Relaxed structures from a DFT study of one Na atom on free-standing pristine monolayer h-BN, at 6% biaxial tension

They can include metastable forms and reference structures, such as a clean host or a free molecule. Learned potentials proposed many of the starting structures, and made any amorphous part.

A slab (B36N36Na, net moment 1 μB), relaxed in r2SCAN+rVV10:
73
Lattice="15.8962 0 0 -7.9481 13.7665 0 0 0 14" pbc="T T F"
N 1.343 0.754 5.24
N 3.992 0.754 5.243
N 6.642 0.754 5.243
N 9.291 0.754 5.243
N 11.94 0.754 5.24
N 14.59 0.754 5.24
B 0.021 1.52 5.239
B 2.669 1.52 5.243
B 5.317 1.519 5.244
B 7.966 1.519 5.243
B 10.614 1.52 5.242
B 13.262 1.52 5.238
N 0.019 3.048 5.24
N 2.668 3.049 5.243
N 5.317 3.049 5.243
N 7.966 3.049 5.243
N 10.615 3.049 5.243
N 13.265 3.049 5.24
B -1.306 3.814 5.242
B 1.344 3.814 5.243
B 3.993 3.813 5.243
B 6.642 3.813 5.244
B 9.29 3.814 5.243
B 11.939 3.814 5.242
N -1.306 5.343 5.243
N 1.343 5.343 5.243
N 3.992 5.343 5.243
N 6.642 5.343 5.243
N 9.291 5.343 5.243
N 11.94 5.343 5.243
B -2.631 6.108 5.243
B 0.018 6.108 5.243
B 2.668 6.108 5.244
B 5.317 6.108 5.244
B 7.966 6.108 5.244
B 10.615 6.108 5.243
N -2.631 7.637 5.243
N 0.018 7.637 5.243
N 2.668 7.637 5.243
N 5.317 7.637 5.243
N 7.966 7.637 5.243
N 10.616 7.637 5.243
B -3.956 8.402 5.244
B -1.307 8.402 5.244
B 1.343 8.402 5.244
B 3.992 8.402 5.244
B 6.642 8.401 5.243
B 9.291 8.402 5.244
N -3.956 9.932 5.243
N -1.307 9.932 5.243
N 1.343 9.932 5.243
N 3.992 9.931 5.243
N 6.642 9.931 5.243
N 9.291 9.931 5.243
B -5.281 10.696 5.243
B -2.631 10.697 5.244
B 0.018 10.697 5.244
B 2.668 10.696 5.243
B 5.317 10.695 5.243
B 7.966 10.695 5.243
N -5.281 12.226 5.243
N -2.631 12.226 5.243
N 0.018 12.226 5.243
N 2.668 12.226 5.243
N 5.317 12.226 5.24
N 7.966 12.226 5.24
B -6.605 12.991 5.242
B -3.956 12.991 5.243
B -1.307 12.991 5.244
B 1.343 12.991 5.243
B 3.992 12.99 5.241
B 6.642 12.988 5.239
Na 14.487 0.789 8.762

A slab (B36N36Na, net moment 1 μB), relaxed in r2SCAN+rVV10:
73
Lattice="15.8962 0 0 -7.9481 13.7665 0 0 0 14" pbc="T T F"
N 1.34 0.776 5.248
N 11.937 0.776 5.248
N 14.587 0.776 5.248
B 0.018 1.542 5.246
B 13.259 1.542 5.247
N 0.016 3.07 5.248
N 13.262 3.07 5.248
B -1.309 3.836 5.25
N 5.314 12.247 5.248
N 7.963 12.247 5.248
B -6.607 13.012 5.249
B 3.989 13.012 5.25
B 6.639 13.009 5.246
N 3.99 0.776 5.251
N 6.639 0.776 5.251
N 9.288 0.776 5.251
B 2.666 1.541 5.25
B 5.314 1.541 5.251
B 7.963 1.541 5.251
B 10.612 1.541 5.251
N 2.665 3.07 5.25
N 5.314 3.07 5.251
N 7.963 3.07 5.251
N 10.612 3.07 5.251
B 1.341 3.836 5.25
B 3.99 3.835 5.251
B 6.639 3.835 5.251
B 9.288 3.835 5.251
B 11.936 3.836 5.251
N -1.309 5.364 5.251
N 1.34 5.364 5.251
N 3.99 5.365 5.251
N 6.639 5.365 5.251
N 9.288 5.365 5.251
N 11.937 5.364 5.251
B -2.634 6.129 5.251
B 0.016 6.129 5.251
B 2.665 6.129 5.251
B 5.314 6.129 5.251
B 7.963 6.129 5.251
B 10.613 6.129 5.251
N -2.634 7.659 5.251
N 0.015 7.659 5.251
N 2.665 7.659 5.251
N 5.314 7.659 5.251
N 7.963 7.659 5.251
N 10.613 7.659 5.251
B -3.959 8.424 5.251
B -1.309 8.424 5.251
B 1.34 8.424 5.251
B 3.99 8.423 5.251
B 6.639 8.423 5.251
B 9.288 8.423 5.251
N -3.959 9.953 5.251
N -1.309 9.953 5.251
N 1.34 9.953 5.251
N 3.99 9.953 5.251
N 6.639 9.953 5.25
N 9.288 9.953 5.251
B -5.283 10.718 5.251
B -2.634 10.718 5.251
B 0.015 10.718 5.251
B 2.665 10.718 5.251
B 5.314 10.717 5.25
B 7.964 10.717 5.25
N -5.284 12.248 5.25
N -2.634 12.248 5.251
N 0.015 12.248 5.251
N 2.665 12.248 5.25
B -3.959 13.013 5.251
B -1.309 13.013 5.251
B 1.34 13.013 5.251
Na 14.692 0.755 8.754

A slab (B36N36Na, net moment 1 μB), relaxed in r2SCAN+rVV10:
73
Lattice="15.8962 0 0 -7.9481 13.7665 0 0 0 14" pbc="T T F"
N 1.323 0.765 5.241
N 3.973 0.765 5.241
N 6.622 0.765 5.244
N 9.271 0.765 5.245
N 11.921 0.765 5.244
N 14.57 0.765 5.241
B -0.004 1.531 5.239
B 2.651 1.531 5.239
B 5.299 1.53 5.244
B 7.947 1.53 5.245
B 10.596 1.53 5.245
B 13.244 1.53 5.244
N -0.002 3.059 5.241
N 2.648 3.059 5.241
N 5.298 3.06 5.244
N 7.947 3.059 5.245
N 10.596 3.059 5.245
N 13.245 3.06 5.244
B -1.327 3.825 5.244
B 1.323 3.825 5.243
B 3.974 3.825 5.244
B 6.623 3.824 5.245
B 9.271 3.824 5.245
B 11.92 3.824 5.245
N -1.326 5.354 5.244
N 1.323 5.354 5.244
N 3.973 5.354 5.244
N 6.622 5.354 5.245
N 9.271 5.354 5.245
N 11.921 5.354 5.245
B -2.651 6.119 5.245
B -0.002 6.119 5.245
B 2.648 6.119 5.244
B 5.298 6.119 5.245
B 7.947 6.118 5.245
B 10.596 6.118 5.245
N -2.651 7.648 5.245
N -0.001 7.648 5.245
N 2.648 7.648 5.245
N 5.298 7.648 5.245
N 7.947 7.648 5.245
N 10.596 7.648 5.245
B -3.976 8.413 5.245
B -1.326 8.413 5.245
B 1.323 8.413 5.245
B 3.973 8.413 5.245
B 6.622 8.413 5.245
B 9.271 8.412 5.245
N -3.976 9.942 5.244
N -1.326 9.943 5.245
N 1.323 9.943 5.245
N 3.973 9.943 5.245
N 6.622 9.942 5.244
N 9.271 9.942 5.244
B -5.3 10.706 5.244
B -2.651 10.707 5.245
B -0.001 10.707 5.245
B 2.648 10.707 5.245
B 5.298 10.707 5.245
B 7.947 10.706 5.244
N -5.3 12.237 5.241
N -2.651 12.237 5.244
N -0.001 12.237 5.245
N 2.648 12.237 5.245
N 5.298 12.237 5.244
N 7.947 12.237 5.241
B -6.625 12.999 5.239
B -3.975 13.001 5.243
B -1.326 13.002 5.245
B 1.323 13.002 5.245
B 3.973 13.002 5.245
B 6.621 13.001 5.243
Na 1.326 0.768 8.76

A slab (B36N36Na, net moment 1 μB), relaxed in r2SCAN+rVV10:
73
Lattice="15.8962 0 0 -7.9481 13.7665 0 0 0 14" pbc="T T F"
N 1.316 0.769 5.249
N 3.965 0.77 5.25
N 14.562 0.77 5.249
B -0.012 1.536 5.248
B 2.643 1.536 5.248
N -0.009 3.064 5.249
N 2.641 3.064 5.249
N -5.308 12.241 5.25
N 7.939 12.241 5.249
B -6.632 13.003 5.248
N 6.615 0.77 5.252
N 9.264 0.77 5.252
N 11.913 0.77 5.252
B 5.291 1.535 5.252
B 7.939 1.535 5.252
B 10.588 1.535 5.252
B 13.237 1.535 5.251
N 5.29 3.064 5.252
N 7.939 3.064 5.252
N 10.588 3.064 5.252
N 13.237 3.064 5.251
B -1.335 3.83 5.251
B 1.316 3.83 5.25
B 3.966 3.83 5.252
B 6.615 3.829 5.252
B 9.264 3.829 5.252
B 11.913 3.829 5.252
N -1.334 5.358 5.252
N 1.316 5.358 5.252
N 3.965 5.358 5.252
N 6.615 5.358 5.252
N 9.264 5.358 5.252
N 11.913 5.359 5.252
B -2.659 6.123 5.252
B -0.009 6.123 5.252
B 2.641 6.123 5.252
B 5.29 6.123 5.252
B 7.939 6.123 5.252
B 10.588 6.123 5.252
N -2.659 7.653 5.252
N -0.009 7.653 5.252
N 2.64 7.653 5.252
N 5.29 7.653 5.252
N 7.939 7.653 5.252
N 10.588 7.653 5.252
B -3.983 8.417 5.252
B -1.334 8.418 5.252
B 1.316 8.418 5.253
B 3.965 8.418 5.252
B 6.615 8.417 5.252
B 9.264 8.417 5.252
N -3.983 9.947 5.252
N -1.334 9.947 5.252
N 1.316 9.947 5.252
N 3.965 9.947 5.252
N 6.615 9.947 5.252
N 9.264 9.947 5.251
B -5.308 10.711 5.252
B -2.659 10.712 5.252
B -0.009 10.712 5.253
B 2.64 10.712 5.253
B 5.29 10.712 5.252
B 7.939 10.71 5.252
N -2.659 12.242 5.252
N -0.009 12.242 5.252
N 2.64 12.242 5.252
N 5.29 12.242 5.252
B -3.983 13.006 5.251
B -1.334 13.007 5.253
B 1.316 13.007 5.253
B 3.965 13.007 5.252
B 6.614 13.006 5.25
Na 1.214 0.814 8.752
